Relaxed structures from a DFT study of these cases:
- an O vacancy near the interface of amorphous Al2O3 on amorphous InGaZnO4
- an O vacancy with added 2 H near the interface of amorphous Al2O3 on amorphous InGaZnO4

They can include metastable forms and reference structures, such as a clean host or a free molecule. Learned potentials proposed many of the starting structures, and made any amorphous part.

A periodic cell (Al52Ga20H2In20O157Zn20), relaxed in r2SCAN:
271
Lattice="11 0 0 0 11 0 0 0 25.6374" pbc="T T T"
O 7.589 9.493 0.193
O 0.291 9.924 0.21
Ga 8.288 3.771 0.306
In 2.567 3.955 0.487
O 5.672 7.179 0.573
Zn 7.014 0.27 0.745
Zn 3.571 0.543 0.69
O 8.95 5.36 1.049
In 9.422 9.105 1.04
Ga 5.686 5.305 1.054
In 3.568 7.527 1.083
O 1.393 7.731 1.113
O 5.862 3.247 1.152
In 10.943 6.157 1.168
O 3.833 5.394 1.294
O 3.093 2.213 1.632
O 9.085 2.69 1.591
O 3.326 9.821 1.591
O 0.393 0.977 1.724
Zn 10.988 2.906 1.65
Zn 1.449 9.65 1.847
O 0.934 4.495 2.151
O 5.792 0.31 2.34
O 8.742 10.655 2.393
O 9.63 7.562 2.51
Ga 5.75 2.143 2.558
O 6.378 5.585 2.824
Zn 8.418 5.848 2.918
Ga 10.322 0.326 3.061
O 4.272 7.718 3.088
Ga 2.812 2.047 3.431
Zn 8.821 2.912 3.495
O 0.352 9.751 3.476
In 4.225 9.905 3.505
O 1.024 6.747 3.684
O 7.123 2.13 3.797
O 4.559 2.722 3.875
Zn 4.958 4.74 3.938
Ga 1.311 4.906 3.958
Ga 10.695 7.998 3.973
In 7.33 10.96 4.12
O 2.859 0.391 4.174
O 9.35 4.594 4.213
O 1.581 3.039 4.312
Zn 2.841 7.154 4.287
In 6.002 7.359 4.301
O 10.059 1.497 4.45
O 5.978 9.431 4.482
O 3.179 5.223 4.554
O 7.915 6.944 4.956
Zn 1.535 10.209 5.044
O 2.918 8.871 5.137
O 8.728 10.085 5.436
Ga 5.702 2.483 5.477
O 6.143 4.293 5.492
Zn 0.09 2.983 5.604
O 10.639 8.171 5.776
O 6.588 0.964 5.946
O 0.827 4.944 5.893
In 8.253 5.039 5.915
O 5.032 6.874 6.143
In 9.72 0.569 6.45
In 2.776 4.118 6.39
O 4.128 2.394 6.576
In 8.617 8.277 6.563
Zn 0.255 6.569 6.741
O 0.779 10.787 6.752
Zn 2.721 0.963 7.033
O 9.707 2.664 6.995
In 3.842 8.341 6.952
O 1.479 2.544 7.113
O 4.12 10.456 7.338
Zn 5.618 5.435 7.359
O 9.358 6.356 7.36
O 1.711 7.712 7.64
In 6.299 10.888 7.668
O 7.379 4.488 7.754
O 7.002 8.896 7.809
Ga 0.764 9.318 7.907
O 3.977 4.555 8.079
O 8.392 0.496 8.158
In 8.03 2.615 8.425
Ga 4.35 2.736 8.535
O 6.028 1.911 8.65
In 0.222 3.093 8.685
O 10.08 9.102 8.692
Zn 8.467 5.604 8.974
O 3.213 1.252 9.106
O 4.149 8.38 9.078
Ga 3.792 10.294 9.237
O 5.939 6.134 9.295
O 1.889 9.844 9.367
O 9.412 3.893 9.538
Zn 2.252 7.617 9.586
In 6.29 8.188 9.641
O 10.735 1.359 9.874
O 1.646 3.903 9.978
O 5.542 10.477 9.981
In 9.22 10.906 10.01
Zn 1.484 0.598 10.056
Ga 9.984 7.938 10.189
Ga 4.693 5.256 10.305
O 8.323 7.077 10.272
O 4.511 3.389 10.407
O 0.506 6.969 10.43
Zn 6.022 1.417 10.573
O 7.977 1.522 10.769
O 3.221 6.39 10.764
Ga 2.813 2.978 11.15
In 9.428 2.866 11.415
O 9.782 9.385 11.399
In 1.196 5.338 11.565
O 2.12 1.365 11.697
Zn 7.508 6.218 11.915
Ga 4.234 7.513 11.932
O 3.373 9.285 11.865
O 5.45 5.832 12.049
O 5.916 8.425 11.963
Zn 5.076 10.3 12.177
O 5.122 1.216 12.271
O 0.058 3.623 12.271
O 8.199 4.45 12.337
O 2.756 4.192 12.527
O 10.028 1.159 12.962
H 7.694 1.902 13
Ga 0.912 1.242 13.054
Ga 9.803 8.861 13.163
O 8.319 7.651 13.292
Ga 2.268 9.11 13.32
Zn 4.087 5.175 13.393
O 3.364 7.204 13.52
O 0.584 8.224 13.472
Ga 5.467 2.181 13.718
O 0.583 5.573 13.666
Ga 6.703 8.412 13.741
H 5.181 3.711 13.835
O 7.434 2.305 13.852
O 1.509 10.73 13.941
Al 0.194 3.918 14.039
Al 8.085 4.064 14
O 6.298 10.169 14.023
O 1.103 2.46 14.382
Al 0.672 6.929 14.688
O 9.552 9.831 14.696
O 9.568 3.652 14.834
In 9.47 0.924 14.952
O 7.447 5.412 14.975
O 3.132 9.178 15.068
O 5.782 7.551 15.231
Al 3.683 7.474 15.334
O 5.263 1.438 15.413
O 4.166 5.635 15.377
Al 6.2 10.92 15.603
O 10.244 7.153 15.678
Al 1.997 10.403 15.661
O 2.023 6.727 15.756
O 3.11 3.375 15.899
Al 5.853 5.687 15.85
Al 8.635 6.445 16.034
Al 1.48 2.474 16.133
O 0.714 4.22 16.141
Al 2.478 5.015 16.143
O 7.831 0.315 16.197
Al 9.903 8.885 16.183
O 2.32 0.951 16.354
O 8.22 8.189 16.365
O 0.547 9.614 16.4
O 10.625 1.819 16.541
Al 4.594 2.714 16.516
Al 9.906 3.535 16.694
O 5.811 4.029 16.689
O 5.564 9.734 16.752
Al 6.549 8.207 16.909
O 8.95 5.071 17.124
O 8.133 2.735 17.228
O 6.716 6.339 17.326
O 4.012 7.63 17.299
Al 7.335 4.241 17.591
O 2.792 10.109 17.726
Al 7.901 1.097 17.794
O 2.576 5.186 17.904
Al 4.266 9.279 17.865
O 4.313 1.913 18.021
O 1.585 2.547 18.101
Al 1.062 9.541 18.11
Al 2.662 0.996 18.208
Al 2.794 6.854 18.374
O 10.336 3.468 18.517
O 10.204 9.044 18.499
O 1.406 7.893 18.569
O 6.492 0.475 18.651
O 9.348 0.749 18.737
Al 10.911 1.746 18.653
Al 1.189 4.273 18.664
O 6.761 8.457 18.686
O 0.906 0.173 18.83
O 0.128 5.699 18.857
Al 7.23 6.743 19.123
Al 9.478 4.995 19.233
O 7.503 4.682 19.296
O 8.965 6.785 19.295
Al 10.721 7.381 19.255
Al 5.135 1.441 19.539
O 4.595 9.291 19.644
Al 9.506 10.243 19.647
Al 6.407 9.912 19.815
O 3.355 0.798 19.944
O 3.495 6.718 19.99
O 5.975 6.331 20.306
O 1.879 4.234 20.368
O 0.463 1.89 20.452
O 6.026 2.752 20.459
O 8.026 10.122 20.505
Al 1.004 0.175 20.724
Al 6.172 4.573 20.781
Al 4.897 7.707 20.783
O 2.041 9.698 20.807
O 5.615 0.292 20.905
O 9.793 4.679 20.953
O 0.116 7.43 20.984
Al 3.753 10.34 21.006
Al 2.972 5.446 21.087
O 10.47 10.343 21.072
O 6.265 8.714 21.448
Al 1.302 2.977 21.494
O 4.399 4.518 21.611
Al 6.635 1.619 21.838
Al 0.081 5.757 21.835
Al 1.654 8.155 21.769
O 3.654 8.345 21.983
O 8.286 2.327 22.25
O 1.862 6.293 22.167
Al 7.618 9.594 22.151
O 7.2 4.843 22.28
Al 8.877 4.184 22.402
O 1.036 0.439 22.525
O 2.703 2.439 22.494
O 0.472 3.987 22.647
O 3.886 10.926 22.777
Al 4.16 3.335 22.913
Al 10.624 10.233 22.875
O 7.019 0.083 23.013
O 9.09 9.068 22.991
O 5.622 2.36 23.122
O 9.792 5.933 23.084
Al 2.491 0.847 23.318
O 0.779 8.842 23.259
O 5.035 6.473 23.426
Al 4.162 7.941 23.621
Al 6.571 5.771 23.673
Al 9.287 7.452 23.77
Al 5.375 10.85 23.765
Al 8.729 1.728 23.88
O 10.024 0.539 24.167
O 9.325 3.547 24.188
O 7.577 7.171 24.166
O 5.384 9.134 24.23
Al 0.105 3.952 24.341
O 4.069 3.481 24.668
O 2.844 8.048 24.744
O 2.163 0.551 24.974
Al 5.726 2.646 25.021
O 6.677 4.614 25.049
Al 1.058 8.395 25.007
O 5.215 0.823 25.243
O 7.519 1.962 25.174
O 0.997 5.178 25.198
O 10.278 7.67 25.219
Al 6.576 8.238 25.19
O 0.596 2.591 25.338
Al 0.459 0.758 25.507

A periodic cell (Al52Ga20H2In20O157Zn20, charge +2), relaxed in r2SCAN:
271
Lattice="11 0 0 0 11 0 0 0 25.6374" pbc="T T T"
O 7.573 9.482 0.223
O 0.275 9.915 0.239
Ga 8.296 3.752 0.308
In 2.577 3.948 0.495
O 5.683 7.185 0.628
Zn 6.959 0.255 0.706
Zn 3.551 0.537 0.676
In 9.409 9.092 1.045
Ga 5.691 5.304 1.061
O 8.961 5.335 1.077
In 3.571 7.515 1.087
O 1.391 7.72 1.139
O 5.86 3.238 1.171
In 10.944 6.145 1.158
O 3.839 5.382 1.335
O 9.084 2.67 1.612
Zn 10.988 2.902 1.641
O 3.32 9.834 1.626
O 0.404 0.974 1.742
O 3.095 2.198 1.652
Zn 1.444 9.643 1.849
O 0.922 4.488 2.182
O 5.807 0.294 2.371
O 8.758 10.619 2.449
O 9.626 7.552 2.529
Ga 5.755 2.13 2.565
O 6.382 5.586 2.851
Zn 8.427 5.83 2.92
Ga 10.333 0.322 3.067
O 4.273 7.722 3.102
Ga 2.824 2.032 3.444
Zn 8.818 2.904 3.497
O 0.364 9.746 3.499
In 4.228 9.906 3.52
O 1.018 6.733 3.736
O 7.12 2.121 3.826
O 4.572 2.711 3.893
Zn 4.952 4.724 3.926
Ga 1.317 4.894 3.974
Ga 10.697 7.999 3.976
In 7.332 10.942 4.118
O 9.334 4.576 4.248
O 2.886 0.4 4.251
Zn 2.838 7.147 4.273
In 6.002 7.352 4.287
O 1.615 3.033 4.351
O 10.071 1.483 4.475
O 5.973 9.425 4.519
O 3.186 5.219 4.573
O 7.902 6.942 4.978
O 2.905 8.856 5.145
Zn 1.535 10.204 5.052
Ga 5.742 2.472 5.475
O 6.147 4.294 5.504
O 8.711 10.071 5.465
Zn 0.109 2.951 5.616
O 10.623 8.16 5.783
O 0.834 4.913 5.928
In 8.233 5.039 5.923
O 6.654 0.975 5.986
O 5.052 6.869 6.146
In 9.709 0.554 6.449
In 2.795 4.075 6.375
O 4.177 2.379 6.589
In 8.615 8.257 6.563
Zn 0.255 6.555 6.718
O 0.746 10.764 6.748
In 3.846 8.323 6.932
Zn 2.79 0.951 7.001
O 9.742 2.624 7.028
O 1.514 2.501 7.125
O 4.144 10.432 7.299
Zn 5.617 5.41 7.352
O 9.354 6.347 7.368
O 1.7 7.708 7.633
In 6.332 10.861 7.671
O 7.397 4.457 7.762
O 7.037 8.867 7.825
Ga 0.771 9.314 7.907
O 3.978 4.539 8.061
O 8.426 0.465 8.178
In 8.056 2.591 8.454
Ga 4.381 2.733 8.554
O 6.06 1.915 8.678
In 0.249 3.073 8.686
O 10.097 9.118 8.714
Zn 8.468 5.587 8.982
O 4.155 8.364 9.048
O 3.279 1.207 9.094
Ga 3.831 10.273 9.201
O 5.939 6.124 9.281
O 1.916 9.834 9.346
O 9.437 3.877 9.543
Zn 2.248 7.609 9.57
In 6.275 8.172 9.639
O 10.819 1.33 9.845
O 5.64 10.425 9.845
O 1.63 3.937 9.97
In 9.31 10.921 10.007
Zn 1.576 0.592 10.065
Ga 9.969 7.941 10.196
Ga 4.689 5.269 10.313
O 8.312 7.08 10.255
O 4.482 3.413 10.405
O 0.486 6.976 10.412
Zn 6.076 1.316 10.559
O 8.035 1.515 10.714
O 3.223 6.415 10.75
Ga 2.791 3.033 11.165
In 9.436 2.878 11.443
O 9.732 9.397 11.386
In 1.154 5.364 11.582
O 2.147 1.401 11.697
Zn 7.51 6.233 11.934
Ga 4.234 7.531 11.922
O 5.918 8.448 11.929
O 3.378 9.314 11.852
O 5.451 5.855 12.039
O 5.172 1.187 12.232
O 0.081 3.608 12.281
O 8.204 4.46 12.322
Zn 5.033 10.291 12.329
O 2.732 4.256 12.525
O 10.018 1.15 12.926
Ga 0.908 1.257 13.036
H 7.698 1.904 13.001
Ga 9.796 8.897 13.173
O 8.316 7.679 13.253
Ga 2.256 9.109 13.309
Zn 4.081 5.205 13.401
O 0.563 8.233 13.438
O 3.351 7.231 13.497
O 0.485 5.604 13.638
Ga 5.462 2.182 13.684
H 5.135 3.703 13.742
Ga 6.707 8.411 13.748
O 7.413 2.327 13.831
O 1.505 10.737 13.908
Al 8.08 4.08 13.995
O 6.271 10.166 14.02
Al 0.194 3.934 14.075
O 1.095 2.454 14.37
Al 0.633 6.946 14.679
O 9.545 9.854 14.704
O 9.547 3.616 14.82
In 9.477 0.949 14.947
O 7.448 5.444 14.944
O 3.133 9.197 15.04
O 5.772 7.565 15.207
Al 3.671 7.492 15.328
O 5.245 1.447 15.375
O 4.164 5.655 15.36
Al 1.999 10.423 15.64
Al 6.187 10.936 15.605
O 2.01 6.734 15.71
O 10.226 7.182 15.69
Al 5.855 5.7 15.834
O 3.104 3.394 15.875
Al 1.479 2.484 16.121
O 0.701 4.235 16.064
Al 2.466 5.029 16.126
Al 8.617 6.469 16.053
O 7.82 0.339 16.178
Al 9.893 8.912 16.221
O 2.328 0.967 16.333
O 8.197 8.221 16.342
O 0.554 9.631 16.373
O 10.625 1.828 16.532
Al 4.588 2.728 16.491
Al 9.885 3.532 16.692
O 5.818 4.038 16.653
O 5.553 9.744 16.744
Al 6.538 8.222 16.909
O 8.94 5.073 17.107
O 8.13 2.741 17.231
O 6.72 6.355 17.303
O 3.994 7.641 17.283
Al 7.327 4.245 17.587
O 2.793 10.127 17.708
Al 7.897 1.101 17.789
O 2.55 5.2 17.883
Al 4.259 9.288 17.864
O 4.322 1.931 17.998
O 1.581 2.563 18.079
Al 1.066 9.558 18.082
Al 2.667 1.014 18.191
Al 2.78 6.862 18.369
O 10.183 9.054 18.44
O 10.338 3.479 18.506
O 6.488 0.481 18.645
Al 10.909 1.752 18.649
O 1.397 7.913 18.558
O 9.347 0.752 18.725
Al 1.189 4.278 18.681
O 6.742 8.46 18.685
O 0.906 0.178 18.82
O 0.128 5.706 18.861
Al 7.222 6.747 19.125
Al 9.474 5.007 19.228
Al 10.719 7.392 19.243
O 7.492 4.703 19.287
O 8.961 6.799 19.272
Al 5.138 1.464 19.525
O 4.583 9.304 19.644
Al 9.5 10.242 19.628
Al 6.399 9.921 19.813
O 3.359 0.83 19.924
O 3.485 6.718 19.978
O 5.969 6.345 20.317
O 0.463 1.892 20.442
O 1.884 4.229 20.373
O 6.022 2.768 20.463
O 8.022 10.12 20.498
Al 0.997 0.174 20.716
Al 6.165 4.588 20.793
Al 4.88 7.722 20.773
O 2.062 9.716 20.824
O 5.606 0.309 20.9
O 9.78 4.694 20.949
O 0.115 7.447 20.974
Al 3.762 10.39 20.987
Al 2.966 5.453 21.091
O 10.471 10.323 21.052
Al 1.297 2.973 21.497
O 6.244 8.732 21.453
O 4.395 4.537 21.634
Al 6.627 1.633 21.84
Al 0.069 5.769 21.826
Al 1.661 8.158 21.77
O 3.64 8.29 22
Al 7.613 9.597 22.145
O 1.841 6.285 22.168
O 8.284 2.33 22.259
O 7.199 4.845 22.294
Al 8.882 4.184 22.405
O 1.014 0.447 22.52
O 2.695 2.441 22.509
O 0.444 3.972 22.644
O 3.879 10.923 22.774
Al 4.152 3.342 22.924
Al 10.618 10.226 22.863
O 7.012 0.086 23.016
O 9.082 9.068 22.993
O 5.617 2.366 23.134
O 9.793 5.932 23.093
Al 2.476 0.838 23.312
O 0.775 8.843 23.269
O 5.032 6.453 23.531
Al 4.154 7.924 23.636
Al 6.58 5.762 23.694
Al 9.285 7.452 23.772
Al 5.367 10.839 23.757
Al 8.72 1.716 23.883
O 10.018 0.528 24.18
O 9.322 3.539 24.212
O 7.582 7.165 24.191
O 5.373 9.128 24.246
Al 0.107 3.939 24.342
O 4.069 3.474 24.688
O 2.838 8.053 24.771
O 2.148 0.527 24.971
Al 5.724 2.644 25.026
Al 1.051 8.394 25.014
O 6.688 4.609 25.081
O 7.513 1.953 25.187
O 1.005 5.157 25.214
O 10.274 7.662 25.233
Al 6.564 8.225 25.199
O 5.209 0.81 25.251
O 0.597 2.581 25.352
Al 0.445 0.747 25.506

A periodic cell (Al52Ga20H2In20O157Zn20, charge +4), relaxed in r2SCAN:
271
Lattice="11 0 0 0 11 0 0 0 25.6374" pbc="T T T"
O 7.579 9.468 0.242
O 0.284 9.905 0.246
Ga 8.326 3.727 0.286
In 2.614 3.948 0.513
O 5.679 7.185 0.638
Zn 6.963 0.243 0.695
Zn 3.569 0.519 0.694
O 8.986 5.316 1.041
In 9.419 9.072 1.043
Ga 5.726 5.308 1.054
In 10.957 6.132 1.124
In 3.588 7.505 1.142
O 5.874 3.244 1.156
O 1.409 7.708 1.155
O 3.875 5.364 1.41
O 9.131 2.66 1.602
Zn 0.033 2.908 1.637
O 0.447 0.972 1.748
O 3.115 2.174 1.681
O 3.317 9.868 1.73
Zn 1.443 9.626 1.846
O 0.941 4.512 2.192
O 5.825 0.283 2.402
Ga 5.75 2.128 2.533
O 9.632 7.522 2.539
O 8.775 10.605 2.461
O 6.421 5.628 2.854
Zn 8.432 5.81 2.863
Ga 10.347 0.338 3.044
O 4.306 7.752 3.175
Ga 2.843 2.032 3.471
Zn 8.838 2.939 3.471
O 0.35 9.735 3.493
In 4.245 9.933 3.6
O 7.128 2.182 3.776
O 1.088 6.783 3.797
O 4.586 2.748 3.862
Zn 4.948 4.769 3.85
Ga 1.367 4.937 3.963
Ga 10.695 7.974 3.979
In 7.364 10.955 4.091
O 9.332 4.612 4.244
O 1.649 3.068 4.352
Zn 2.895 7.19 4.406
In 6.022 7.397 4.38
O 2.895 0.457 4.457
O 10.084 1.487 4.461
O 3.222 5.253 4.599
O 5.97 9.491 4.656
Zn 1.491 10.074 5.032
O 7.906 7.02 5.098
O 2.993 8.906 5.278
Ga 5.81 2.532 5.388
O 6.138 4.364 5.498
O 8.682 10.065 5.531
Zn 0.113 2.98 5.587
O 10.69 8.19 5.797
O 6.741 1.044 5.901
O 0.851 4.915 5.925
In 8.237 5.085 5.916
In 2.804 4.055 6.343
O 5.082 6.943 6.273
In 9.778 0.543 6.416
O 4.212 2.331 6.486
Zn 2.814 0.908 6.608
Zn 0.296 6.559 6.692
In 8.689 8.29 6.669
O 0.807 10.751 6.738
O 9.796 2.593 7.027
O 1.558 2.457 7.083
In 3.932 8.407 7.098
Zn 5.613 5.365 7.348
O 9.414 6.36 7.393
O 4.216 10.522 7.523
In 6.396 10.868 7.498
O 1.81 7.703 7.66
O 7.45 4.427 7.752
Ga 0.843 9.306 7.896
O 3.99 4.45 8.035
O 7.076 8.95 8.017
O 8.461 0.435 8.123
In 8.089 2.555 8.416
Ga 4.42 2.652 8.385
O 6.074 1.799 8.526
O 10.143 9.055 8.633
In 0.289 2.986 8.656
Zn 8.581 5.504 8.972
O 3.202 1.435 9.303
O 5.941 6.027 9.268
O 4.275 8.483 9.302
O 1.968 9.836 9.344
Ga 3.848 10.414 9.422
O 9.519 3.835 9.545
Zn 2.289 7.472 9.549
In 6.378 7.993 9.713
O 10.769 1.289 9.859
O 1.711 3.878 9.944
In 9.222 10.909 9.979
Zn 1.455 0.48 10.107
Ga 10.027 7.887 10.112
O 8.381 7 10.248
O 4.727 3.276 10.383
O 0.539 6.906 10.383
Zn 6.022 1.641 10.542
Ga 4.875 5.157 10.453
O 7.964 1.586 10.581
O 5.239 10.89 10.58
Ga 2.923 2.763 10.818
O 3.295 6.307 10.804
O 9.755 9.365 11.286
In 9.361 2.869 11.473
In 1.218 5.224 11.494
O 2.06 1.358 11.731
Ga 4.076 7.767 11.771
O 5.859 8.289 11.836
O 3.229 9.449 11.899
Zn 7.574 6.167 11.982
O 5.647 5.575 12.099
O 0.065 3.607 12.294
O 8.252 4.413 12.375
O 3.052 3.922 12.497
Zn 4.811 10.609 12.467
O 9.91 1.163 12.834
Ga 0.723 1.142 12.965
Ga 9.734 8.831 13.057
O 8.231 7.694 13.176
O 4.331 1.375 13.313
Zn 4.139 5.389 13.278
Ga 2.135 9.166 13.336
O 3.444 7.265 13.43
O 0.518 8.186 13.366
O 0.892 5.537 13.568
Ga 6.581 8.399 13.64
Ga 3.082 2.615 13.801
O 6.149 10.169 13.96
O 1.357 10.741 13.975
Al 0.238 3.981 14.069
Al 8.074 4.072 14.053
H 4.896 1.369 14.151
O 1.258 2.426 14.233
O 7.551 2.379 14.211
O 9.492 9.854 14.533
Al 0.698 6.901 14.601
H 6.738 2.127 14.723
In 9.158 0.944 14.787
O 9.633 3.871 14.836
O 7.426 5.47 14.947
O 3.055 9.198 15.012
O 5.761 7.587 15.187
O 4.19 5.645 15.277
Al 3.696 7.518 15.296
O 5.49 1.458 15.532
O 3.332 3.315 15.548
O 10.213 7.118 15.505
Al 6.176 10.862 15.62
O 2.046 6.734 15.677
Al 1.938 10.387 15.72
Al 5.86 5.738 15.847
O 0.909 4.178 15.905
Al 2.555 5.006 16.018
Al 8.633 6.419 16.023
Al 9.864 8.886 15.984
Al 1.256 2.391 16.143
O 7.832 0.149 16.232
O 2.286 0.996 16.282
O 10.5 1.847 16.255
O 8.247 8.18 16.335
O 0.45 9.606 16.398
Al 4.722 2.688 16.506
Al 9.689 3.436 16.683
O 5.792 4.098 16.706
O 5.524 9.691 16.75
Al 6.587 8.23 16.935
O 8.896 5.039 17.12
O 8.038 2.689 17.208
O 3.981 7.616 17.244
O 6.711 6.39 17.323
Al 7.29 4.236 17.636
O 2.73 10.111 17.622
Al 7.874 1.031 17.791
O 2.607 5.121 17.788
Al 4.205 9.26 17.85
O 4.243 1.991 18.013
O 1.499 2.542 18.022
Al 0.981 9.519 18.13
Al 2.631 1.005 18.184
Al 2.785 6.805 18.317
O 10.274 3.416 18.45
O 1.408 7.861 18.512
O 6.439 0.478 18.636
O 10.242 9.038 18.643
O 9.346 0.744 18.732
Al 1.235 4.269 18.65
O 6.808 8.487 18.701
O 0.909 0.191 18.828
Al 10.877 1.751 18.806
O 0.145 5.654 18.825
Al 7.247 6.765 19.142
Al 9.481 4.972 19.236
O 7.5 4.674 19.318
O 8.987 6.753 19.279
Al 10.738 7.358 19.268
Al 5.103 1.464 19.528
O 4.568 9.281 19.616
Al 9.491 10.242 19.696
Al 6.387 9.922 19.823
O 3.333 0.796 19.903
O 3.492 6.684 19.933
O 1.935 4.197 20.332
O 5.982 6.342 20.311
O 0.487 1.892 20.495
O 6.009 2.754 20.461
O 7.998 10.177 20.53
Al 1.02 0.152 20.754
Al 6.171 4.579 20.797
Al 4.878 7.706 20.756
O 2.059 9.683 20.813
O 5.57 0.299 20.897
O 9.82 4.647 20.949
O 0.141 7.397 20.988
Al 3.767 10.367 20.992
Al 2.99 5.441 21.076
O 10.463 10.375 21.106
O 6.24 8.732 21.435
Al 1.354 2.982 21.512
O 4.414 4.536 21.636
Al 6.623 1.618 21.838
Al 1.675 8.128 21.779
Al 0.095 5.741 21.853
O 3.648 8.262 21.997
O 1.876 6.257 22.168
Al 7.606 9.589 22.16
O 8.285 2.316 22.252
O 7.213 4.838 22.289
Al 8.886 4.165 22.398
O 1.054 0.423 22.549
O 2.735 2.425 22.514
O 0.509 3.983 22.65
O 3.888 10.896 22.782
Al 4.174 3.352 22.936
Al 10.631 10.219 22.895
O 7.008 0.081 23.021
O 9.085 9.055 22.998
O 5.63 2.365 23.141
O 9.801 5.912 23.094
Al 2.508 0.83 23.336
O 0.789 8.819 23.276
O 5.046 6.438 23.545
Al 4.165 7.909 23.644
Al 6.598 5.756 23.691
Al 9.298 7.438 23.771
Al 5.372 10.826 23.767
Al 8.735 1.699 23.872
O 10.036 0.519 24.192
O 9.357 3.514 24.193
O 7.596 7.155 24.201
O 5.391 9.116 24.243
Al 0.141 3.923 24.34
O 4.087 3.478 24.7
O 2.869 8.057 24.806
O 2.175 0.506 24.992
Al 5.745 2.644 25.021
Al 1.078 8.385 25.02
O 6.714 4.603 25.075
O 7.534 1.946 25.186
O 1.042 5.142 25.215
O 10.293 7.65 25.234
Al 6.573 8.214 25.204
O 5.225 0.801 25.265
O 0.634 2.571 25.355
Al 0.469 0.74 25.51
